Relaxed structures: Pm-3m ScPd3(110) on F-43m GaN(110)

2 cells of ScPd3(110) on 3 of GaN(110), with [1-10] along [1-1-2]; the film is strained by −1.8% and −1.8% in the plane and +1.8% along its normal. The learned potential PET-MAD placed the film on the substrate, for up to three pairs of terminations. DFT then relaxed up to 6 Å on each side of the interface, with the rest of the substrate held and the rest of the film rigid, and the same atoms of each slab alone.

The interface (36 Ga, 36 N, 30 Pd and 10 Sc atoms), relaxed in r2SCAN+rVV10:
112
Lattice="3.1795 4.4965 0 -6.359 4.4965 0 0 0 46.08" pbc="T T F"
N -3.177 3.362 6.746
N 0.003 3.362 6.746
N -3.177 7.858 6.746
Ga -1.588 2.466 6.974
Ga 1.592 2.466 6.974
Ga -1.588 6.962 6.974
Ga 0.002 0.015 8.304
Ga -3.177 4.512 8.304
Ga 0.002 4.512 8.304
N -4.768 5.612 8.344
N -1.588 5.612 8.344
N 1.591 5.612 8.344
N -3.179 3.382 9.929
N 0.001 3.382 9.929
N -3.179 7.878 9.929
Ga -1.589 2.258 9.956
Ga 1.591 2.258 9.956
Ga -1.589 6.754 9.956
Ga 0 0 11.522
N -1.59 1.124 11.522
Ga -3.179 4.497 11.522
Ga 0 4.497 11.522
N -4.769 5.621 11.522
N -1.59 5.621 11.522
Ga -1.59 2.248 13.112
Ga 1.59 2.248 13.112
N -3.179 3.372 13.112
N 0 3.372 13.112
Ga -1.59 6.745 13.112
N -3.179 7.869 13.112
Ga 0 0 14.701
N -1.59 1.124 14.701
Ga -3.179 4.497 14.701
Ga 0 4.497 14.701
N -4.769 5.621 14.701
N -1.59 5.621 14.701
Ga -1.59 2.248 16.291
Ga 1.59 2.248 16.291
N -3.179 3.372 16.291
N 0 3.372 16.291
Ga -1.59 6.745 16.291
N -3.179 7.869 16.291
Ga 0 0 17.881
N -1.59 1.124 17.881
Ga -3.179 4.497 17.881
Ga 0 4.497 17.881
N -4.769 5.621 17.881
N -1.59 5.621 17.881
Ga -1.591 2.238 19.487
Ga 1.591 2.256 19.451
N -3.175 3.366 19.463
N -0.004 3.37 19.481
Ga -1.587 6.745 19.465
N -3.177 7.867 19.456
Ga -6.349 4.504 21.032
Ga -3.169 4.502 21.035
N -4.762 5.619 21.017
Ga -0.013 4.484 21.08
N -1.583 5.623 21.054
N 1.584 5.603 21.093
Ga 1.588 2.261 22.593
N -3.149 3.365 22.619
Ga -1.562 6.762 22.635
N -3.167 7.858 22.596
Ga -1.599 2.192 22.724
N -0.022 3.336 22.678
N -4.77 5.568 24.092
Ga -6.311 4.464 24.213
Ga -3.151 4.582 24.164
N -1.535 5.689 24.245
Ga -0.068 4.394 24.318
N 1.568 5.512 24.39
Pd -2.071 2.858 25.507
Pd -4.034 7.017 25.498
Sc -1.516 6.636 26.169
Sc 1.689 4.972 26.647
Pd -3.386 4.724 26.817
Pd 0.131 2.763 26.854
Pd -0.867 4.925 28.052
Pd -2.392 2.609 28.172
Pd -5.632 4.888 28.162
Pd -3.868 7.105 28.169
Pd 1.541 4.853 29.524
Pd -1.563 7.131 29.544
Sc 0.016 2.602 29.614
Sc -3.194 4.876 29.65
Pd -2.382 2.597 30.983
Pd -5.588 4.862 30.987
Pd -0.808 4.865 30.96
Pd -3.967 7.12 30.977
Pd -0.011 2.609 32.401
Pd -3.19 4.857 32.401
Sc 1.579 4.857 32.401
Sc -1.601 7.106 32.401
Pd -2.396 2.609 33.828
Pd -5.575 4.857 33.828
Pd -0.806 4.857 33.828
Pd -3.985 7.106 33.828
Sc -0.007 2.61 35.236
Sc -3.187 4.859 35.236
Pd 1.588 4.87 35.242
Pd -1.591 7.119 35.242
Pd -0.808 4.852 36.632
Pd -3.987 7.101 36.632
Pd -2.404 2.597 36.674
Pd -5.583 4.845 36.674
Pd -0.036 2.573 38.007
Pd -3.216 4.821 38.007
Sc 1.592 4.869 38.07
Sc -1.588 7.117 38.07
Pd -0.819 4.842 39.328
Pd -3.998 7.09 39.328

The strained slab of Pm-3m ScPd3(110) alone (30 Pd and 10 Sc atoms), relaxed in r2SCAN+rVV10:
40
Lattice="3.1795 4.4965 0 -6.359 4.4965 0 0 0 26.88" pbc="T T F"
Pd -0.761 4.885 6.506
Pd -3.942 7.133 6.506
Pd -0.012 2.573 7.785
Pd -3.191 4.822 7.785
Sc 1.623 4.884 7.808
Sc -1.557 7.133 7.809
Pd -2.391 2.581 9.157
Pd -5.57 4.829 9.157
Pd -0.806 4.822 9.18
Pd -3.986 7.07 9.18
Sc 0.001 2.591 10.634
Sc -3.179 4.839 10.633
Pd 1.592 4.841 10.586
Pd -1.587 7.09 10.586
Pd -2.387 2.587 12.01
Pd -5.566 4.835 12.01
Pd -0.793 4.841 12.005
Pd -3.972 7.089 12.005
Pd -0.001 2.588 13.432
Pd -3.181 4.836 13.432
Sc 1.588 4.836 13.432
Sc -1.591 7.084 13.432
Pd -2.386 2.588 14.86
Pd -5.566 4.836 14.86
Pd -0.796 4.836 14.86
Pd -3.976 7.085 14.86
Sc 0.002 2.589 16.268
Sc -3.177 4.837 16.268
Pd 1.598 4.849 16.274
Pd -1.581 7.097 16.274
Pd -2.394 2.575 17.706
Pd -5.574 4.824 17.706
Pd -0.798 4.831 17.664
Pd -3.978 7.079 17.664
Pd -0.027 2.552 19.038
Pd -3.206 4.8 19.038
Sc 1.601 4.848 19.102
Sc -1.578 7.096 19.102
Pd -0.809 4.821 20.359
Pd -3.989 7.069 20.359

The interface (36 Ga, 36 N, 30 Pd and 10 Sc atoms), relaxed in r2SCAN+rVV10:
112
Lattice="3.1795 4.4965 0 -6.359 4.4965 0 0 0 46.08" pbc="T T F"
N -3.177 3.362 7.018
N 0.003 3.362 7.018
N -3.177 7.858 7.018
Ga -1.588 2.466 7.246
Ga 1.592 2.466 7.246
Ga -1.588 6.962 7.246
Ga 0.002 0.015 8.576
Ga -3.177 4.512 8.576
Ga 0.002 4.512 8.576
N -4.768 5.612 8.616
N -1.588 5.612 8.616
N 1.591 5.612 8.616
Ga -1.589 2.258 10.228
Ga 1.591 2.258 10.228
N -3.179 3.382 10.201
N 0.001 3.382 10.201
Ga -1.589 6.754 10.228
N -3.179 7.878 10.201
Ga 0 0 11.794
N -1.59 1.124 11.794
Ga -3.179 4.497 11.794
Ga 0 4.497 11.794
N -4.769 5.621 11.794
N -1.59 5.621 11.794
Ga -1.59 2.248 13.383
Ga 1.59 2.248 13.383
N -3.179 3.372 13.383
N 0 3.372 13.383
Ga -1.59 6.745 13.383
N -3.179 7.869 13.383
Ga 0 0 14.973
N -1.59 1.124 14.973
Ga -3.179 4.497 14.973
Ga 0 4.497 14.973
N -4.769 5.621 14.973
N -1.59 5.621 14.973
Ga -1.59 2.248 16.563
Ga 1.59 2.248 16.563
N -3.179 3.372 16.563
N 0 3.372 16.563
Ga -1.59 6.745 16.563
N -3.179 7.869 16.563
Ga 0 0 18.153
N -1.59 1.124 18.153
Ga -3.179 4.497 18.153
Ga 0 4.497 18.153
N -4.769 5.621 18.153
N -1.59 5.621 18.153
Ga -1.603 2.24 19.742
Ga 1.595 2.256 19.747
N -3.184 3.372 19.733
N -0.012 3.355 19.715
Ga -1.597 6.754 19.734
N -3.178 7.887 19.759
Ga -3.186 4.508 21.311
Ga -0.033 4.481 21.282
N -1.606 5.632 21.316
N 1.559 5.588 21.316
N -4.754 5.654 21.349
Ga 0.008 0.038 21.355
N -0.05 3.286 22.82
Ga -1.645 2.154 22.939
N -3.184 3.321 22.851
Ga -1.644 6.794 22.897
Ga -4.726 6.8 22.96
N -3.179 7.987 23
Ga -0.21 4.407 24.329
Ga -3.133 4.368 24.435
N -4.611 5.727 24.543
N -1.669 5.687 24.451
Ga 0.039 0.235 24.647
N 1.458 5.572 24.589
Pd -1.427 3.038 26.078
Sc -2.778 6.564 26.056
Pd -4.532 4.472 26.451
Sc 0.698 5.122 26.618
Pd 1.031 2.497 27.684
Pd 2.76 4.648 27.847
Pd -2.042 4.796 27.867
Pd -0.468 7.017 27.907
Sc -1.225 2.505 29.245
Pd -2.887 6.974 29.218
Sc -4.426 4.781 29.325
Pd 0.355 4.751 29.267
Pd 1.132 2.514 30.653
Pd -2.043 4.751 30.675
Pd 2.725 4.762 30.672
Pd -0.464 6.995 30.684
Pd -1.252 2.509 32.09
Pd -4.432 4.757 32.09
Sc 0.337 4.757 32.09
Sc -2.842 7.005 32.09
Pd 1.132 2.509 33.518
Pd -2.047 4.757 33.518
Pd 2.722 4.757 33.518
Pd -0.458 7.005 33.518
Sc -1.25 2.508 34.934
Sc -4.429 4.756 34.934
Pd 0.339 4.758 34.911
Pd -2.841 7.006 34.911
Pd 1.135 2.511 36.314
Pd -2.045 4.76 36.314
Pd 2.724 4.757 36.316
Pd -0.456 7.005 36.316
Pd -1.248 2.511 37.718
Pd -4.428 4.76 37.718
Sc 0.342 4.758 37.772
Sc -2.838 7.006 37.772
Pd 1.142 2.519 39.09
Pd 2.718 4.748 39.089
Pd -2.038 4.767 39.09
Pd -0.461 6.996 39.089

The strained slab of Pm-3m ScPd3(110) alone (30 Pd and 10 Sc atoms), relaxed in r2SCAN+rVV10:
40
Lattice="3.1795 4.4965 0 -6.359 4.4965 0 0 0 25.92" pbc="T T F"
Pd -1.283 2.578 6.643
Pd -4.462 4.826 6.643
Sc 0.308 4.826 6.778
Sc -2.872 7.075 6.778
Pd 1.103 2.579 7.934
Pd -2.077 4.827 7.934
Pd 2.692 4.825 7.935
Pd -0.488 7.074 7.935
Pd 0.307 4.825 9.412
Pd -2.873 7.074 9.412
Sc -1.282 2.577 9.466
Sc -4.462 4.825 9.466
Pd 1.103 2.579 10.834
Pd -2.077 4.827 10.834
Pd 2.69 4.824 10.834
Pd -0.489 7.072 10.834
Pd -1.283 2.577 12.261
Pd -4.463 4.825 12.261
Sc 0.307 4.825 12.261
Sc -2.873 7.073 12.261
Pd 1.101 2.577 13.689
Pd -2.078 4.825 13.689
Pd 2.691 4.825 13.689
Pd -0.488 7.073 13.689
Sc -1.28 2.576 15.105
Sc -4.46 4.824 15.105
Pd 0.308 4.825 15.082
Pd -2.871 7.074 15.082
Pd 1.104 2.579 16.486
Pd -2.075 4.828 16.486
Pd 2.693 4.824 16.487
Pd -0.487 7.073 16.487
Pd -1.279 2.579 17.889
Pd -4.458 4.827 17.889
Sc 0.311 4.825 17.944
Sc -2.868 7.074 17.944
Pd 1.111 2.587 19.261
Pd -2.068 4.835 19.261
Pd 2.687 4.816 19.261
Pd -0.492 7.064 19.261

The interface (36 Ga, 36 N, 30 Pd and 10 Sc atoms), relaxed in r2SCAN+rVV10:
112
Lattice="3.1795 4.4965 0 -6.359 4.4965 0 0 0 46.08" pbc="T T F"
N -3.177 3.362 7.054
N 0.003 3.362 7.054
N -3.177 7.858 7.054
Ga -1.588 2.466 7.282
Ga 1.592 2.466 7.282
Ga -1.588 6.962 7.282
Ga 0.002 0.015 8.611
Ga -3.177 4.512 8.611
Ga 0.002 4.512 8.611
N -4.768 5.612 8.651
N -1.588 5.612 8.651
N 1.591 5.612 8.651
N -3.179 3.382 10.236
N 0.001 3.382 10.236
N -3.179 7.878 10.236
Ga -1.589 2.258 10.263
Ga 1.591 2.258 10.263
Ga -1.589 6.754 10.263
Ga 0 0 11.829
N -1.59 1.124 11.829
Ga -3.179 4.497 11.829
Ga 0 4.497 11.829
N -4.769 5.621 11.829
N -1.59 5.621 11.829
Ga -1.59 2.248 13.419
Ga 1.59 2.248 13.419
N -3.179 3.372 13.419
N 0 3.372 13.419
Ga -1.59 6.745 13.419
N -3.179 7.869 13.419
Ga 0 0 15.009
N -1.59 1.124 15.009
Ga -3.179 4.497 15.009
Ga 0 4.497 15.009
N -4.769 5.621 15.009
N -1.59 5.621 15.009
Ga -1.59 2.248 16.598
Ga 1.59 2.248 16.598
N -3.179 3.372 16.598
N 0 3.372 16.598
Ga -1.59 6.745 16.598
N -3.179 7.869 16.598
Ga 0 0 18.188
N -1.59 1.124 18.188
Ga -3.179 4.497 18.188
Ga 0 4.497 18.188
N -4.769 5.621 18.188
N -1.59 5.621 18.188
Ga -1.591 2.247 19.779
Ga 1.589 2.252 19.765
N -3.182 3.366 19.772
N 0 3.372 19.776
Ga -1.59 6.739 19.778
N -3.179 7.864 19.766
Ga 0.005 0.011 21.325
N -4.766 5.622 21.346
N -1.591 1.124 21.374
Ga -3.185 4.49 21.355
Ga -0.003 4.5 21.362
N -1.595 5.607 21.362
Ga 1.592 2.277 22.926
N -3.206 3.352 22.941
N -0.009 3.354 22.937
N -3.15 7.834 22.906
Ga -1.603 2.265 22.985
Ga -1.583 6.701 22.98
Ga 0.059 0.107 24.306
Ga -3.273 4.512 24.5
Ga 0.03 4.478 24.535
N -1.573 5.516 24.503
N 1.589 5.561 24.493
N -4.785 5.702 24.511
Pd 1.008 2.695 26.193
Pd -3.729 2.792 26.332
Pd 2.353 5.07 26.496
Pd -2.091 5.128 26.551
Sc -4.579 4.996 27.74
Sc -1.413 2.805 27.819
Pd -3.001 7.338 27.754
Pd 0.165 4.965 27.887
Pd 1.004 2.725 29.147
Pd -0.61 0.517 29.212
Pd -3.804 2.767 29.179
Pd -2.24 5.025 29.218
Pd -1.409 2.761 30.604
Pd -4.598 5.013 30.608
Sc 0.17 5.003 30.648
Sc -2.996 7.265 30.629
Pd -0.621 0.514 32.023
Pd -3.8 2.762 32.023
Pd 0.969 2.762 32.023
Pd -2.211 5.01 32.023
Sc -1.416 2.762 33.451
Sc -4.595 5.01 33.451
Pd 0.174 5.01 33.451
Pd -3.006 7.259 33.451
Pd -0.621 0.514 34.862
Pd -3.801 2.763 34.862
Pd 0.97 2.765 34.86
Pd -2.21 5.013 34.86
Pd -1.415 2.764 36.289
Pd -4.595 5.012 36.289
Sc 0.176 5.012 36.27
Sc -3.004 7.26 36.27
Pd -0.618 0.519 37.75
Pd -3.798 2.767 37.75
Pd 0.968 2.761 37.745
Pd -2.212 5.009 37.745
Sc -1.411 2.766 38.955
Sc -4.591 5.014 38.955
Pd 0.173 5.011 39.054
Pd -3.007 7.26 39.054

The strained slab of Pm-3m ScPd3(110) alone (30 Pd and 10 Sc atoms), relaxed in r2SCAN+rVV10:
40
Lattice="3.1795 4.4965 0 -6.359 4.4965 0 0 0 25.92" pbc="T T F"
Pd -0.613 0.503 6.659
Pd 0.96 2.728 6.659
Pd -3.792 2.752 6.659
Pd -2.219 4.976 6.659
Sc -1.416 2.74 7.974
Sc -4.595 4.988 7.974
Pd 0.174 4.988 8.009
Pd -3.006 7.237 8.009
Pd -0.621 0.493 9.418
Pd -3.8 2.741 9.418
Pd 0.968 2.739 9.418
Pd -2.212 4.987 9.418
Pd -1.416 2.74 10.83
Pd -4.596 4.988 10.83
Sc 0.173 4.988 10.821
Sc -3.006 7.236 10.821
Pd -0.622 0.491 12.231
Pd -3.801 2.74 12.231
Pd 0.968 2.74 12.231
Pd -2.212 4.988 12.231
Sc -1.417 2.74 13.659
Sc -4.596 4.988 13.659
Pd 0.173 4.988 13.659
Pd -3.007 7.236 13.659
Pd -0.622 0.492 15.069
Pd -3.802 2.74 15.069
Pd 0.969 2.742 15.068
Pd -2.211 4.99 15.068
Pd -1.416 2.741 16.497
Pd -4.596 4.99 16.497
Sc 0.175 4.989 16.477
Sc -3.005 7.237 16.477
Pd -0.619 0.496 17.957
Pd -3.799 2.744 17.957
Pd 0.967 2.738 17.953
Pd -2.213 4.986 17.953
Sc -1.412 2.744 19.163
Sc -4.592 4.992 19.163
Pd 0.172 4.989 19.261
Pd -3.008 7.237 19.261
